Relaxed structures from a DFT study of S at the Σ11 (332)[1-10] symmetric tilt grain boundary in fcc Cu

They can include metastable forms and reference structures, such as a clean host or a free molecule. Learned potentials proposed many of the starting structures, and made any amorphous part.

A periodic cell (Cu247S), relaxed in r2SCAN with the first 40 atoms held:
248
Lattice="10.1135 0 0 5.0567 11.8591 0 0 0 24.1077" pbc="T T T"
Cu 1.264 0.145 0.593
Cu 3.793 0.145 0.593
Cu 6.321 0.145 0.593
Cu 8.849 0.145 0.593
Cu 2.528 2.314 0.646
Cu 5.057 2.314 0.646
Cu 7.585 2.314 0.646
Cu 10.113 2.314 0.646
Cu 3.793 4.415 1.07
Cu 6.321 4.415 1.07
Cu 8.849 4.415 1.07
Cu 11.377 4.415 1.07
Cu 5.057 6.715 1.414
Cu 7.585 6.715 1.414
Cu 10.113 6.715 1.414
Cu 12.641 6.715 1.414
Cu 6.321 8.959 1.498
Cu 8.849 8.959 1.498
Cu 11.377 8.959 1.498
Cu 13.906 8.959 1.498
Cu 3.793 3.03 22.609
Cu 6.321 3.03 22.609
Cu 8.849 3.03 22.609
Cu 11.377 3.03 22.609
Cu 2.528 0.786 22.694
Cu 5.057 0.786 22.694
Cu 7.585 0.786 22.694
Cu 10.113 0.786 22.694
Cu 6.321 10.344 23.037
Cu 8.849 10.344 23.037
Cu 11.377 10.344 23.037
Cu 13.906 10.344 23.037
Cu 3.793 6.074 23.515
Cu 6.321 6.074 23.515
Cu 8.849 6.074 23.515
Cu 11.377 6.074 23.515
Cu 5.057 8.244 23.462
Cu 7.585 8.244 23.462
Cu 10.113 8.244 23.462
Cu 12.641 8.244 23.462
Cu 5.058 10.942 2.367
Cu 7.585 10.943 2.361
Cu 10.114 10.946 2.36
Cu 12.643 10.944 2.361
Cu 1.265 1.304 2.696
Cu 3.794 1.305 2.696
Cu 6.322 1.305 2.695
Cu 8.851 1.304 2.696
Cu 2.529 3.447 2.98
Cu 5.057 3.449 2.985
Cu 7.585 3.447 2.98
Cu 10.114 3.447 2.983
Cu 3.793 5.648 3.294
Cu 6.321 5.649 3.294
Cu 8.849 5.649 3.295
Cu 11.377 5.649 3.297
Cu 5.058 7.884 3.572
Cu 7.589 7.879 3.578
Cu 10.115 7.879 3.581
Cu 12.642 7.878 3.581
Cu 6.325 9.929 4.189
Cu 8.852 9.932 4.18
Cu 11.377 9.932 4.181
Cu 13.902 9.929 4.189
Cu 2.527 0.226 4.608
Cu 5.058 0.226 4.61
Cu 7.588 0.226 4.609
Cu 10.114 0.222 4.61
Cu 1.264 2.405 4.915
Cu 3.793 2.406 4.916
Cu 6.321 2.405 4.917
Cu 8.849 2.405 4.916
Cu 2.531 4.586 5.204
Cu 5.057 4.59 5.211
Cu 7.582 4.586 5.204
Cu 10.112 4.586 5.205
Cu 3.797 6.782 5.513
Cu 6.32 6.782 5.513
Cu 8.852 6.779 5.524
Cu 11.376 6.779 5.525
Cu 5.056 8.893 6.024
Cu 7.595 8.889 6.032
Cu 10.114 8.901 6.029
Cu 12.634 8.888 6.033
Cu 6.32 11.001 6.532
Cu 8.841 11.012 6.521
Cu 11.385 11.013 6.523
Cu 13.907 11.001 6.531
Cu 2.526 1.337 6.837
Cu 5.057 1.335 6.84
Cu 7.587 1.337 6.838
Cu 10.114 1.333 6.835
Cu 3.797 3.516 7.132
Cu 6.316 3.516 7.133
Cu 8.847 3.515 7.129
Cu 11.379 3.515 7.127
Cu 2.535 5.692 7.43
Cu 5.056 5.702 7.437
Cu 7.577 5.69 7.43
Cu 10.113 5.672 7.435
Cu 8.858 7.838 7.865
Cu 11.371 7.84 7.864
Cu 3.792 7.857 7.859
Cu 6.322 7.858 7.856
Cu 10.112 9.969 8.435
Cu 5.056 9.909 8.477
Cu 7.589 9.905 8.477
Cu 12.637 9.908 8.476
Cu 1.262 0.278 8.752
Cu 3.789 0.287 8.757
Cu 6.324 0.287 8.758
Cu 8.852 0.279 8.751
Cu 2.539 2.463 9.065
Cu 5.057 2.484 9.074
Cu 7.574 2.461 9.065
Cu 10.113 2.469 9.062
Cu 8.826 4.569 9.347
Cu 11.4 4.57 9.345
Cu 3.792 4.626 9.357
Cu 6.32 4.625 9.357
Cu 7.542 6.848 9.679
Cu 12.681 6.848 9.683
Cu 5.055 6.858 9.693
S 10.127 7.113 9.849
Cu 6.314 8.847 10.57
Cu 3.8 8.851 10.568
Cu 8.819 8.897 10.603
Cu 11.407 8.909 10.594
Cu 5.059 11.09 10.643
Cu 7.583 11.084 10.644
Cu 10.114 11.107 10.642
Cu 12.648 11.088 10.645
Cu 1.271 1.516 10.983
Cu 3.795 1.526 10.995
Cu 6.324 1.527 10.998
Cu 8.847 1.515 10.982
Cu 2.526 3.625 11.406
Cu 5.059 3.62 11.413
Cu 7.59 3.627 11.405
Cu 10.113 3.607 11.409
Cu 8.849 5.796 11.432
Cu 11.375 5.787 11.436
Cu 3.795 5.785 11.463
Cu 6.319 5.789 11.461
Cu 5.056 9.56 12.71
Cu 7.583 9.556 12.721
Cu 10.114 9.562 12.741
Cu 12.642 9.556 12.721
Cu 6.32 11.726 12.653
Cu 8.849 11.722 12.653
Cu 11.38 11.721 12.653
Cu 13.909 11.727 12.653
Cu 3.79 7.454 13.118
Cu 6.319 7.455 13.119
Cu 8.842 7.443 13.153
Cu 11.381 7.44 13.155
Cu 6.325 2.911 13.549
Cu 2.516 5.158 13.456
Cu 5.056 5.152 13.467
Cu 7.595 5.16 13.454
Cu 10.111 5.156 13.459
Cu 1.265 2.907 13.553
Cu 3.792 2.911 13.55
Cu 8.852 2.905 13.551
Cu 2.529 0.923 14.421
Cu 5.058 0.925 14.419
Cu 7.586 0.923 14.421
Cu 10.114 0.925 14.424
Cu 6.319 10.564 14.759
Cu 8.846 10.567 14.765
Cu 11.379 10.566 14.766
Cu 13.906 10.565 14.759
Cu 5.056 8.416 15.037
Cu 7.579 8.418 15.05
Cu 10.113 8.417 15.054
Cu 12.646 8.418 15.05
Cu 3.789 6.213 15.348
Cu 6.323 6.214 15.346
Cu 8.85 6.21 15.36
Cu 11.376 6.208 15.361
Cu 2.53 3.984 15.623
Cu 5.058 3.983 15.63
Cu 7.588 3.983 15.619
Cu 10.116 3.981 15.625
Cu 1.267 1.932 16.245
Cu 3.794 1.931 16.242
Cu 6.322 1.932 16.242
Cu 8.85 1.932 16.244
Cu 5.058 11.64 16.674
Cu 7.585 11.641 16.676
Cu 10.114 11.641 16.676
Cu 12.644 11.641 16.677
Cu 6.32 9.458 16.978
Cu 8.849 9.457 16.98
Cu 11.38 9.457 16.981
Cu 13.91 9.458 16.978
Cu 5.056 7.272 17.262
Cu 7.585 7.272 17.268
Cu 10.113 7.272 17.272
Cu 12.641 7.272 17.269
Cu 3.794 5.079 17.572
Cu 6.322 5.079 17.57
Cu 8.851 5.076 17.575
Cu 11.379 5.076 17.576
Cu 2.53 2.971 18.081
Cu 5.057 2.969 18.082
Cu 7.585 2.971 18.08
Cu 10.114 2.969 18.081
Cu 1.262 0.86 18.594
Cu 3.791 0.86 18.593
Cu 6.32 0.86 18.593
Cu 8.848 0.86 18.594
Cu 5.056 10.525 18.901
Cu 7.584 10.524 18.9
Cu 10.113 10.524 18.9
Cu 12.642 10.524 18.899
Cu 3.791 8.339 19.189
Cu 6.319 8.339 19.189
Cu 8.848 8.34 19.192
Cu 11.376 8.34 19.192
Cu 5.056 6.159 19.492
Cu 7.585 6.158 19.494
Cu 10.113 6.158 19.495
Cu 12.641 6.158 19.495
Cu 3.793 4.008 19.923
Cu 6.321 4.008 19.922
Cu 8.849 4.006 19.924
Cu 11.378 4.006 19.924
Cu 2.528 1.956 20.532
Cu 5.056 1.956 20.533
Cu 7.584 1.956 20.532
Cu 10.113 1.956 20.533
Cu 6.322 11.581 20.814
Cu 8.85 11.582 20.812
Cu 11.378 11.581 20.812
Cu 13.907 11.581 20.814
Cu 5.057 9.379 21.122
Cu 7.585 9.38 21.123
Cu 10.114 9.38 21.125
Cu 12.642 9.38 21.122
Cu 3.793 7.236 21.411
Cu 6.322 7.236 21.411
Cu 8.85 7.236 21.411
Cu 11.379 7.236 21.411
Cu 2.529 5.017 21.745
Cu 5.058 5.017 21.745
Cu 7.586 5.017 21.745
Cu 10.114 5.016 21.745

A periodic cell (Cu247S), relaxed in r2SCAN with the first 40 atoms held:
248
Lattice="10.1135 0 0 5.0567 11.8591 0 0 0 24.1077" pbc="T T T"
Cu 1.264 0.145 0.593
Cu 3.793 0.145 0.593
Cu 6.321 0.145 0.593
Cu 8.849 0.145 0.593
Cu 2.528 2.314 0.646
Cu 5.057 2.314 0.646
Cu 7.585 2.314 0.646
Cu 10.113 2.314 0.646
Cu 3.793 4.415 1.07
Cu 6.321 4.415 1.07
Cu 8.849 4.415 1.07
Cu 11.377 4.415 1.07
Cu 5.057 6.715 1.414
Cu 7.585 6.715 1.414
Cu 10.113 6.715 1.414
Cu 12.641 6.715 1.414
Cu 6.321 8.959 1.498
Cu 8.849 8.959 1.498
Cu 11.377 8.959 1.498
Cu 13.906 8.959 1.498
Cu 3.793 3.03 22.609
Cu 6.321 3.03 22.609
Cu 8.849 3.03 22.609
Cu 11.377 3.03 22.609
Cu 2.528 0.786 22.694
Cu 5.057 0.786 22.694
Cu 7.585 0.786 22.694
Cu 10.113 0.786 22.694
Cu 6.321 10.344 23.037
Cu 8.849 10.344 23.037
Cu 11.377 10.344 23.037
Cu 13.906 10.344 23.037
Cu 3.793 6.074 23.515
Cu 6.321 6.074 23.515
Cu 8.849 6.074 23.515
Cu 11.377 6.074 23.515
Cu 5.057 8.244 23.462
Cu 7.585 8.244 23.462
Cu 10.113 8.244 23.462
Cu 12.641 8.244 23.462
Cu 5.057 10.949 2.359
Cu 7.584 10.948 2.358
Cu 10.113 10.949 2.356
Cu 12.643 10.948 2.357
Cu 1.264 1.314 2.69
Cu 3.791 1.312 2.693
Cu 6.321 1.314 2.691
Cu 8.85 1.313 2.692
Cu 2.528 3.455 2.985
Cu 5.056 3.455 2.985
Cu 7.585 3.455 2.985
Cu 10.113 3.454 2.985
Cu 11.377 5.649 3.288
Cu 3.793 5.652 3.297
Cu 6.321 5.653 3.299
Cu 8.848 5.653 3.295
Cu 5.058 7.884 3.577
Cu 7.584 7.885 3.576
Cu 10.112 7.886 3.573
Cu 12.644 7.885 3.575
Cu 6.32 9.94 4.18
Cu 8.846 9.941 4.174
Cu 11.378 9.94 4.171
Cu 13.908 9.941 4.177
Cu 2.523 0.238 4.602
Cu 5.056 0.238 4.6
Cu 7.587 0.239 4.6
Cu 10.119 0.238 4.603
Cu 1.265 2.415 4.916
Cu 3.792 2.417 4.915
Cu 6.322 2.418 4.916
Cu 8.85 2.417 4.917
Cu 2.528 4.597 5.21
Cu 5.056 4.597 5.214
Cu 7.586 4.597 5.214
Cu 10.114 4.597 5.211
Cu 3.796 6.789 5.52
Cu 6.323 6.789 5.521
Cu 8.849 6.789 5.517
Cu 11.378 6.784 5.495
Cu 5.059 8.9 6.023
Cu 7.583 8.901 6.02
Cu 10.108 8.907 6.004
Cu 12.647 8.907 6.008
Cu 6.321 11.013 6.53
Cu 8.838 11.027 6.503
Cu 11.378 11.026 6.499
Cu 13.918 11.026 6.505
Cu 2.527 1.348 6.837
Cu 10.114 1.348 6.837
Cu 5.056 1.352 6.834
Cu 7.586 1.353 6.835
Cu 3.793 3.532 7.135
Cu 6.322 3.531 7.136
Cu 8.851 3.531 7.135
Cu 11.379 3.525 7.133
Cu 2.525 5.709 7.436
Cu 5.056 5.714 7.444
Cu 7.586 5.713 7.444
Cu 10.116 5.708 7.436
Cu 11.378 7.856 7.799
Cu 3.784 7.873 7.867
Cu 6.322 7.86 7.866
Cu 8.858 7.874 7.865
Cu 10.113 9.955 8.403
Cu 12.642 9.953 8.407
Cu 5.053 9.917 8.465
Cu 7.59 9.917 8.464
Cu 3.786 0.288 8.744
Cu 6.32 0.287 8.739
Cu 8.854 0.29 8.745
Cu 1.263 0.283 8.753
Cu 2.53 2.478 9.067
Cu 5.054 2.489 9.068
Cu 7.589 2.488 9.069
Cu 10.113 2.477 9.067
Cu 3.787 4.63 9.358
Cu 6.319 4.634 9.357
Cu 8.851 4.629 9.36
Cu 11.375 4.613 9.357
Cu 10.109 6.821 9.661
Cu 12.644 6.822 9.662
Cu 5.049 6.859 9.699
Cu 7.59 6.856 9.698
Cu 6.318 8.845 10.543
Cu 8.875 8.878 10.502
Cu 13.874 8.88 10.494
Cu 5.052 11.075 10.636
Cu 7.588 11.073 10.636
Cu 10.109 11.126 10.616
Cu 12.645 11.129 10.615
Cu 1.268 1.505 10.984
Cu 3.786 1.52 10.995
Cu 6.324 1.506 10.977
Cu 8.863 1.521 10.997
S 11.371 8.297 11.109
Cu 2.527 3.612 11.408
Cu 5.064 3.602 11.407
Cu 7.578 3.602 11.406
Cu 10.115 3.612 11.406
Cu 11.378 5.749 11.48
Cu 3.812 5.761 11.472
Cu 6.322 5.783 11.464
Cu 8.831 5.761 11.473
Cu 6.319 11.698 12.643
Cu 8.85 11.693 12.643
Cu 11.376 11.713 12.644
Cu 13.902 11.695 12.644
Cu 5.053 9.519 12.69
Cu 7.582 9.519 12.69
Cu 12.663 9.544 12.746
Cu 10.085 9.543 12.751
Cu 6.316 7.428 13.138
Cu 3.819 7.398 13.181
Cu 8.814 7.4 13.18
Cu 11.372 7.366 13.242
Cu 3.795 2.872 13.544
Cu 6.322 2.873 13.548
Cu 8.847 2.871 13.543
Cu 2.539 5.111 13.485
Cu 5.062 5.118 13.476
Cu 7.578 5.117 13.477
Cu 10.101 5.11 13.485
Cu 1.264 2.883 13.555
Cu 2.526 0.897 14.416
Cu 5.053 0.895 14.422
Cu 7.585 0.895 14.424
Cu 10.112 0.897 14.417
Cu 6.317 10.541 14.749
Cu 8.845 10.537 14.754
Cu 11.375 10.54 14.762
Cu 13.903 10.537 14.755
Cu 5.059 8.402 15.057
Cu 7.576 8.402 15.056
Cu 10.101 8.395 15.081
Cu 12.647 8.394 15.08
Cu 3.79 6.185 15.374
Cu 6.32 6.193 15.362
Cu 8.849 6.185 15.373
Cu 11.376 6.175 15.384
Cu 2.53 3.949 15.645
Cu 10.113 3.949 15.645
Cu 5.057 3.959 15.638
Cu 7.586 3.958 15.638
Cu 1.264 1.903 16.245
Cu 3.793 1.904 16.245
Cu 6.32 1.906 16.242
Cu 8.849 1.904 16.246
Cu 5.055 11.616 16.669
Cu 7.586 11.616 16.668
Cu 10.113 11.617 16.675
Cu 12.641 11.616 16.676
Cu 6.321 9.444 16.982
Cu 8.846 9.443 16.988
Cu 11.378 9.442 16.992
Cu 13.909 9.442 16.989
Cu 5.054 7.257 17.275
Cu 7.585 7.257 17.274
Cu 10.113 7.254 17.289
Cu 12.641 7.253 17.289
Cu 3.792 5.06 17.586
Cu 6.322 5.062 17.582
Cu 8.852 5.06 17.585
Cu 11.379 5.055 17.59
Cu 2.528 2.947 18.088
Cu 10.112 2.947 18.088
Cu 5.056 2.952 18.083
Cu 7.584 2.952 18.084
Cu 1.262 0.839 18.589
Cu 3.79 0.841 18.592
Cu 6.318 0.843 18.591
Cu 8.847 0.841 18.592
Cu 5.057 10.512 18.904
Cu 7.582 10.512 18.903
Cu 10.111 10.512 18.905
Cu 12.641 10.512 18.906
Cu 3.79 8.329 19.199
Cu 6.318 8.329 19.192
Cu 8.846 8.329 19.198
Cu 11.375 8.329 19.201
Cu 5.055 6.148 19.5
Cu 7.584 6.148 19.499
Cu 10.113 6.146 19.506
Cu 12.64 6.146 19.506
Cu 3.792 3.996 19.927
Cu 6.319 3.995 19.928
Cu 8.848 3.995 19.927
Cu 11.377 3.993 19.93
Cu 2.526 1.943 20.53
Cu 5.054 1.945 20.53
Cu 7.583 1.944 20.53
Cu 10.112 1.943 20.529
Cu 6.32 11.574 20.816
Cu 8.849 11.574 20.815
Cu 11.378 11.575 20.814
Cu 13.906 11.574 20.815
Cu 5.057 9.374 21.125
Cu 7.584 9.374 21.125
Cu 10.113 9.374 21.128
Cu 12.641 9.375 21.129
Cu 3.793 7.232 21.414
Cu 6.321 7.232 21.413
Cu 8.85 7.231 21.414
Cu 11.378 7.232 21.416
Cu 2.529 5.012 21.75
Cu 5.057 5.014 21.747
Cu 7.585 5.013 21.747
Cu 10.114 5.011 21.749

A periodic cell (Cu247S), relaxed in r2SCAN with the first 40 atoms held:
248
Lattice="10.1135 0 0 5.0567 11.8591 0 0 0 24.1077" pbc="T T T"
Cu 1.264 0.145 0.593
Cu 3.793 0.145 0.593
Cu 6.321 0.145 0.593
Cu 8.849 0.145 0.593
Cu 2.528 2.314 0.646
Cu 5.057 2.314 0.646
Cu 7.585 2.314 0.646
Cu 10.113 2.314 0.646
Cu 3.793 4.415 1.07
Cu 6.321 4.415 1.07
Cu 8.849 4.415 1.07
Cu 11.377 4.415 1.07
Cu 5.057 6.715 1.414
Cu 7.585 6.715 1.414
Cu 10.113 6.715 1.414
Cu 12.641 6.715 1.414
Cu 6.321 8.959 1.498
Cu 8.849 8.959 1.498
Cu 11.377 8.959 1.498
Cu 13.906 8.959 1.498
Cu 3.793 3.03 22.609
Cu 6.321 3.03 22.609
Cu 8.849 3.03 22.609
Cu 11.377 3.03 22.609
Cu 2.528 0.786 22.694
Cu 5.057 0.786 22.694
Cu 7.585 0.786 22.694
Cu 10.113 0.786 22.694
Cu 6.321 10.344 23.037
Cu 8.849 10.344 23.037
Cu 11.377 10.344 23.037
Cu 13.906 10.344 23.037
Cu 3.793 6.074 23.515
Cu 6.321 6.074 23.515
Cu 8.849 6.074 23.515
Cu 11.377 6.074 23.515
Cu 5.057 8.244 23.462
Cu 7.585 8.244 23.462
Cu 10.113 8.244 23.462
Cu 12.641 8.244 23.462
Cu 5.056 10.942 2.358
Cu 7.584 10.942 2.36
Cu 10.113 10.943 2.362
Cu 12.641 10.941 2.361
Cu 1.263 1.305 2.691
Cu 3.792 1.305 2.693
Cu 6.319 1.305 2.694
Cu 8.848 1.305 2.691
Cu 2.528 3.448 2.981
Cu 5.056 3.448 2.982
Cu 7.583 3.448 2.98
Cu 10.112 3.448 2.978
Cu 3.791 5.647 3.295
Cu 6.321 5.647 3.294
Cu 8.849 5.648 3.293
Cu 11.377 5.647 3.293
Cu 5.057 7.876 3.575
Cu 7.585 7.873 3.581
Cu 10.113 7.876 3.579
Cu 12.642 7.875 3.58
Cu 6.319 9.924 4.181
Cu 8.848 9.927 4.184
Cu 11.377 9.927 4.183
Cu 13.906 9.924 4.182
Cu 2.527 0.222 4.602
Cu 5.055 0.223 4.608
Cu 7.583 0.222 4.601
Cu 10.111 0.218 4.597
Cu 1.263 2.405 4.907
Cu 3.793 2.405 4.913
Cu 6.319 2.405 4.912
Cu 8.848 2.404 4.906
Cu 2.529 4.587 5.206
Cu 5.057 4.589 5.205
Cu 7.585 4.587 5.203
Cu 10.113 4.587 5.201
Cu 3.799 6.778 5.52
Cu 6.317 6.777 5.519
Cu 8.85 6.777 5.518
Cu 11.38 6.777 5.519
Cu 5.057 8.88 6.033
Cu 7.584 8.882 6.025
Cu 10.114 8.885 6.029
Cu 12.643 8.882 6.028
Cu 6.322 10.993 6.514
Cu 8.848 10.998 6.521
Cu 11.378 10.998 6.521
Cu 13.904 10.994 6.516
Cu 2.531 1.332 6.824
Cu 5.058 1.334 6.834
Cu 7.583 1.331 6.824
Cu 10.113 1.32 6.806
Cu 3.8 3.519 7.127
Cu 6.32 3.519 7.125
Cu 8.848 3.517 7.112
Cu 11.384 3.518 7.114
Cu 2.543 5.702 7.428
Cu 7.574 5.703 7.425
Cu 10.116 5.7 7.429
Cu 5.058 5.69 7.454
Cu 3.791 7.84 7.884
Cu 6.322 7.839 7.883
Cu 8.849 7.843 7.874
Cu 11.379 7.844 7.876
Cu 5.056 9.895 8.458
Cu 7.584 9.897 8.459
Cu 10.111 9.901 8.46
Cu 12.64 9.899 8.46
Cu 1.263 0.26 8.724
Cu 3.792 0.27 8.74
Cu 6.319 0.269 8.74
Cu 8.849 0.261 8.728
Cu 2.533 2.477 9.043
Cu 7.585 2.475 9.044
Cu 10.115 2.467 8.986
Cu 5.059 2.47 9.057
Cu 8.84 4.633 9.308
Cu 11.389 4.632 9.311
Cu 3.79 4.601 9.371
Cu 6.326 4.602 9.368
Cu 5.055 6.818 9.709
Cu 7.588 6.817 9.704
Cu 10.112 6.827 9.701
Cu 12.636 6.819 9.708
Cu 3.79 8.818 10.539
Cu 6.321 8.815 10.541
Cu 8.848 8.831 10.531
Cu 11.377 8.833 10.53
Cu 5.056 11.047 10.625
Cu 7.582 11.061 10.625
Cu 10.113 11.064 10.626
Cu 12.644 11.064 10.626
Cu 1.278 1.446 10.911
Cu 8.848 1.453 10.919
Cu 3.797 1.493 10.959
Cu 6.324 1.492 10.961
Cu 2.527 3.579 11.428
Cu 5.056 3.58 11.437
Cu 7.583 3.582 11.429
Cu 3.784 5.746 11.477
Cu 6.326 5.746 11.475
Cu 8.854 5.738 11.461
Cu 11.367 5.737 11.462
S 10.13 3.222 11.835
Cu 6.325 11.673 12.637
Cu 8.85 11.699 12.63
Cu 11.378 11.697 12.631
Cu 13.903 11.672 12.638
Cu 5.057 9.523 12.69
Cu 7.594 9.518 12.687
Cu 10.114 9.529 12.687
Cu 12.634 9.517 12.685
Cu 3.796 7.433 13.122
Cu 6.315 7.433 13.122
Cu 8.851 7.42 13.109
Cu 11.374 7.421 13.11
Cu 5.057 5.147 13.489
Cu 2.539 5.166 13.497
Cu 7.575 5.163 13.496
Cu 10.112 5.192 13.524
Cu 3.797 2.913 13.609
Cu 6.32 2.914 13.606
Cu 1.294 2.928 13.773
Cu 8.825 2.932 13.764
Cu 2.534 0.879 14.413
Cu 5.058 0.897 14.404
Cu 7.581 0.882 14.412
Cu 10.114 0.854 14.435
Cu 6.323 10.537 14.75
Cu 8.85 10.541 14.741
Cu 11.377 10.541 14.742
Cu 13.904 10.536 14.751
Cu 5.057 8.406 15.042
Cu 7.587 8.403 15.032
Cu 10.113 8.404 15.032
Cu 12.64 8.403 15.031
Cu 3.8 6.223 15.374
Cu 6.313 6.223 15.373
Cu 8.84 6.221 15.376
Cu 11.385 6.22 15.377
Cu 2.539 4.01 15.687
Cu 5.058 3.998 15.667
Cu 7.577 4.009 15.682
Cu 10.114 4.022 15.717
Cu 1.266 1.927 16.233
Cu 3.795 1.927 16.228
Cu 6.321 1.927 16.227
Cu 8.85 1.928 16.232
Cu 5.059 11.625 16.68
Cu 7.589 11.629 16.668
Cu 10.115 11.633 16.655
Cu 12.643 11.629 16.666
Cu 6.324 9.452 16.974
Cu 8.852 9.452 16.97
Cu 11.379 9.452 16.969
Cu 13.906 9.451 16.974
Cu 5.057 7.281 17.284
Cu 7.585 7.279 17.277
Cu 10.114 7.277 17.277
Cu 12.642 7.278 17.277
Cu 3.795 5.091 17.602
Cu 6.323 5.091 17.601
Cu 8.847 5.094 17.616
Cu 11.382 5.093 17.617
Cu 2.531 2.966 18.087
Cu 5.057 2.969 18.079
Cu 7.585 2.967 18.084
Cu 10.115 2.965 18.091
Cu 1.265 0.856 18.585
Cu 3.793 0.856 18.581
Cu 6.32 0.857 18.581
Cu 8.848 0.856 18.584
Cu 5.058 10.52 18.901
Cu 7.587 10.523 18.897
Cu 10.114 10.526 18.889
Cu 12.643 10.523 18.896
Cu 3.79 8.345 19.195
Cu 6.321 8.345 19.195
Cu 8.848 8.345 19.194
Cu 11.376 8.346 19.194
Cu 5.055 6.165 19.51
Cu 7.583 6.168 19.513
Cu 10.113 6.169 19.516
Cu 12.642 6.168 19.514
Cu 3.793 4.006 19.93
Cu 6.32 4.006 19.928
Cu 8.848 4.005 19.933
Cu 11.378 4.004 19.935
Cu 10.113 1.95 20.529
Cu 2.528 1.951 20.529
Cu 5.055 1.951 20.527
Cu 7.583 1.951 20.528
Cu 6.321 11.582 20.81
Cu 8.85 11.582 20.808
Cu 11.378 11.583 20.808
Cu 13.907 11.583 20.809
Cu 5.056 9.382 21.125
Cu 7.584 9.385 21.125
Cu 10.112 9.387 21.121
Cu 12.641 9.386 21.124
Cu 3.793 7.243 21.419
Cu 6.32 7.243 21.418
Cu 8.848 7.245 21.42
Cu 11.378 7.245 21.42
Cu 2.53 5.018 21.75
Cu 5.057 5.017 21.75
Cu 7.585 5.018 21.75
Cu 10.114 5.018 21.751
